Relaxed surfaces of RuRh3Ni4Mg4In4 (P-43m)

Miller indices refer to the conventional cell with roughly a = 6.2 Å. A slab's termination, or an adsorbate's site, needn't be the most stable one. Unless it was free, the lattice is the bulk crystal's, which may come from another functional.

A (110) slab (8 In, 8 Mg, 8 Ni, 6 Rh and 2 Ru atoms), relaxed in RPBE with the first 16 atoms held:
32
Lattice="6.3415 0 0 0 8.9682 0 0 0 21.1555" pbc="T T F"
In 4.763 0 9.443
Mg 1.588 4.484 9.448
Mg 1.588 0 9.456
Ni 0 2.242 9.452
Rh 3.171 2.242 9.452
In 4.763 4.484 9.461
Ni 0 6.726 9.452
Rh 3.171 6.726 9.452
Rh 0 0 11.694
Ni 3.171 0 11.694
Mg 4.753 2.238 11.694
In 1.579 2.251 11.694
Ru 0 4.484 11.694
Ni 3.171 4.484 11.694
In 1.579 6.717 11.694
Mg 4.753 6.73 11.694
In 1.605 2.228 7.047
In 1.605 6.74 7.047
Mg 4.768 2.253 7.099
Mg 4.768 6.715 7.099
Ru 0.054 0 7.327
Rh 0.069 4.484 7.329
Ni 3.117 0 7.379
Ni 3.087 4.484 7.402
Ni 6.262 2.246 13.748
Ni 6.262 6.722 13.748
Rh 3.236 2.233 13.811
Rh 3.236 6.736 13.811
Mg 1.61 0 14.037
Mg 1.616 4.484 14.041
In 4.79 0 14.112
In 4.784 4.484 14.069

A (110) slab (8 In, 8 Mg, 8 Ni, 6 Rh and 2 Ru atoms), relaxed in RPBE with the first 16 atoms held:
32
Lattice="6.3415 0 0 0 8.9682 0 0 0 21.1555" pbc="T T F"
In 1.605 2.228 5.797
Mg 4.768 2.253 5.849
In 1.605 6.74 5.797
Mg 4.768 6.715 5.849
Ru 0.054 0 6.077
Ni 3.117 0 6.129
Rh 0.069 4.484 6.079
Ni 3.087 4.484 6.152
Mg 1.588 0 8.206
In 4.763 0 8.193
Ni 0 2.242 8.202
Rh 3.171 2.242 8.202
Mg 1.588 4.484 8.198
In 4.763 4.484 8.211
Ni 0 6.726 8.202
Rh 3.171 6.726 8.202
Mg 4.733 2.235 10.358
In 1.58 2.252 10.405
In 1.58 6.716 10.405
Mg 4.733 6.733 10.358
Ni 3.166 0 10.478
Rh 6.334 0 10.513
Ni 3.179 4.484 10.481
Ru 6.33 4.484 10.526
Ni 6.236 2.249 12.443
Ni 6.236 6.719 12.443
Rh 3.245 2.234 12.518
Rh 3.245 6.734 12.518
Mg 1.611 0 12.795
Mg 1.62 4.484 12.808
In 4.777 0 12.874
In 4.771 4.484 12.852

A (110) slab (8 In, 8 Mg, 8 Ni, 6 Rh and 2 Ru atoms), relaxed in RPBE with the first 16 atoms held:
32
Lattice="6.3415 0 0 0 8.9682 0 0 0 21.1555" pbc="T T F"
In 4.79 0 5.794
In 4.784 4.484 5.836
Mg 1.61 0 5.868
Mg 1.616 4.484 5.865
Rh 3.236 2.233 6.094
Rh 3.236 6.736 6.094
Ni 6.262 2.246 6.157
Ni 6.262 6.722 6.157
Rh 0 0 8.211
Ni 3.171 0 8.211
Mg 4.753 2.238 8.211
In 1.579 2.251 8.211
Ru 0 4.484 8.211
Ni 3.171 4.484 8.211
In 1.579 6.717 8.211
Mg 4.753 6.73 8.211
Mg 1.576 0 10.416
In 4.743 0 10.389
Mg 1.566 4.484 10.356
In 4.766 4.484 10.431
Ni 0.006 2.231 10.5
Rh 3.155 2.248 10.52
Ni 0.006 6.737 10.5
Rh 3.155 6.72 10.52
Ni 3.195 0 12.503
Ru 6.31 0 12.545
Rh 0.133 4.484 12.533
Ni 2.994 4.484 12.451
Mg 4.763 2.31 12.817
Mg 4.763 6.658 12.817
In 1.588 2.174 12.88
In 1.588 6.794 12.88

A (110) slab with N added as an adsorbate (8 In, 8 Mg, 1 N, 8 Ni, 6 Rh and 2 Ru atoms), relaxed in RPBE with the first 16 atoms held:
33
Lattice="6.3415 0 0 0 8.9682 0 0 0 21.1555" pbc="T T F"
In 4.79 0 5.794
In 4.784 4.484 5.836
Mg 1.61 0 5.868
Mg 1.616 4.484 5.865
Rh 3.236 2.233 6.094
Rh 3.236 6.736 6.094
Ni 6.262 2.246 6.157
Ni 6.262 6.722 6.157
Rh 0 0 8.211
Ni 3.171 0 8.211
Mg 4.753 2.238 8.211
In 1.579 2.251 8.211
Ru 0 4.484 8.211
Ni 3.171 4.484 8.211
In 1.579 6.717 8.211
Mg 4.753 6.73 8.211
Mg 1.617 0 10.347
In 4.739 0 10.388
Mg 1.55 4.484 10.393
In 4.751 4.484 10.417
Ni 0.007 2.185 10.538
Rh 3.14 2.232 10.537
Rh 3.14 6.737 10.537
Ni 0.008 6.783 10.537
Rh 0.036 4.484 12.546
Ni 3.062 4.484 12.475
Ru 0.064 0 12.608
Ni 3.05 0 12.656
Mg 4.734 6.658 12.85
In 1.584 2.294 12.912
Mg 4.733 2.311 12.85
In 1.584 6.675 12.912
N 4.741 0 13.291

A (110) slab with O added as an adsorbate (8 In, 8 Mg, 8 Ni, 1 O, 6 Rh and 2 Ru atoms), relaxed in RPBE with the first 16 atoms held:
33
Lattice="6.3415 0 0 0 8.9682 0 0 0 21.1555" pbc="T T F"
In 4.79 0 5.794
In 4.784 4.484 5.836
Mg 1.61 0 5.868
Mg 1.616 4.484 5.865
Rh 3.236 2.233 6.094
Rh 3.236 6.736 6.094
Ni 6.262 2.246 6.157
Ni 6.262 6.722 6.157
Rh 0 0 8.211
Ni 3.171 0 8.211
Mg 4.753 2.238 8.211
In 1.579 2.251 8.211
Ru 0 4.484 8.211
Ni 3.171 4.484 8.211
In 1.579 6.717 8.211
Mg 4.753 6.73 8.211
Mg 1.601 0.006 10.32
In 4.741 4.49 10.372
In 4.752 8.963 10.414
Rh 3.16 2.232 10.542
Ni 6.32 2.206 10.529
Mg 1.538 4.48 10.453
Rh 3.146 6.736 10.546
Ni 6.336 6.767 10.54
Ni 3.249 4.466 12.509
Rh 6.181 4.467 12.592
Ru 0.213 8.939 12.551
Ni 2.869 8.955 12.56
In 1.557 2.366 12.846
Mg 4.709 2.058 12.906
In 1.565 6.562 12.863
Mg 4.702 6.878 12.906
O 4.681 8.956 13.405

A (110) slab with O added as an adsorbate (8 In, 8 Mg, 8 Ni, 1 O, 6 Rh and 2 Ru atoms), relaxed in RPBE with the first 16 atoms held:
33
Lattice="6.3415 0 0 0 8.9682 0 0 0 21.1555" pbc="T T F"
In 4.79 0 5.794
In 4.784 4.484 5.836
Mg 1.61 0 5.868
Mg 1.616 4.484 5.865
Rh 3.236 2.233 6.094
Rh 3.236 6.736 6.094
Ni 6.262 2.246 6.157
Ni 6.262 6.722 6.157
Rh 0 0 8.211
Ni 3.171 0 8.211
Mg 4.753 2.238 8.211
In 1.579 2.251 8.211
Ru 0 4.484 8.211
Ni 3.171 4.484 8.211
In 1.579 6.717 8.211
Mg 4.753 6.73 8.211
Mg 1.572 4.476 10.326
Mg 1.591 0.02 10.434
In 4.76 4.494 10.434
In 4.748 8.953 10.385
Rh 3.179 2.248 10.509
Ni 6.306 2.216 10.526
Rh 3.128 6.736 10.537
Ni 0.02 6.757 10.518
Ni 2.946 4.429 12.445
Rh 0.176 4.426 12.503
Ni 3.285 8.848 12.625
Ru 6.229 8.91 12.674
In 1.589 2.116 12.834
Mg 4.752 6.452 12.812
Mg 4.732 2.439 12.947
In 1.577 6.734 12.902
O 4.688 0.577 13.705

A (110) slab with O added as an adsorbate (8 In, 8 Mg, 8 Ni, 1 O, 6 Rh and 2 Ru atoms), relaxed in RPBE with the first 16 atoms held:
33
Lattice="6.3415 0 0 0 8.9682 0 0 0 21.1555" pbc="T T F"
In 4.79 0 5.794
In 4.784 4.484 5.836
Mg 1.61 0 5.868
Mg 1.616 4.484 5.865
Rh 3.236 2.233 6.094
Rh 3.236 6.736 6.094
Ni 6.262 2.246 6.157
Ni 6.262 6.722 6.157
Rh 0 0 8.211
Ni 3.171 0 8.211
Mg 4.753 2.238 8.211
In 1.579 2.251 8.211
Ru 0 4.484 8.211
Ni 3.171 4.484 8.211
In 1.579 6.717 8.211
Mg 4.753 6.73 8.211
In 4.712 0 10.34
Mg 1.585 4.484 10.331
In 4.772 4.484 10.424
Mg 1.551 0 10.472
Ni 6.313 2.238 10.537
Ni 6.313 6.73 10.537
Rh 3.155 2.257 10.557
Rh 3.155 6.711 10.557
Rh 0.278 4.484 12.538
Ni 2.827 4.484 12.549
Ni 3.403 0 12.585
Ru 6.082 0 12.579
In 1.537 2.028 12.859
In 1.537 6.941 12.859
Mg 4.721 2.492 12.962
Mg 4.721 6.476 12.962
O 4.565 4.484 13.403
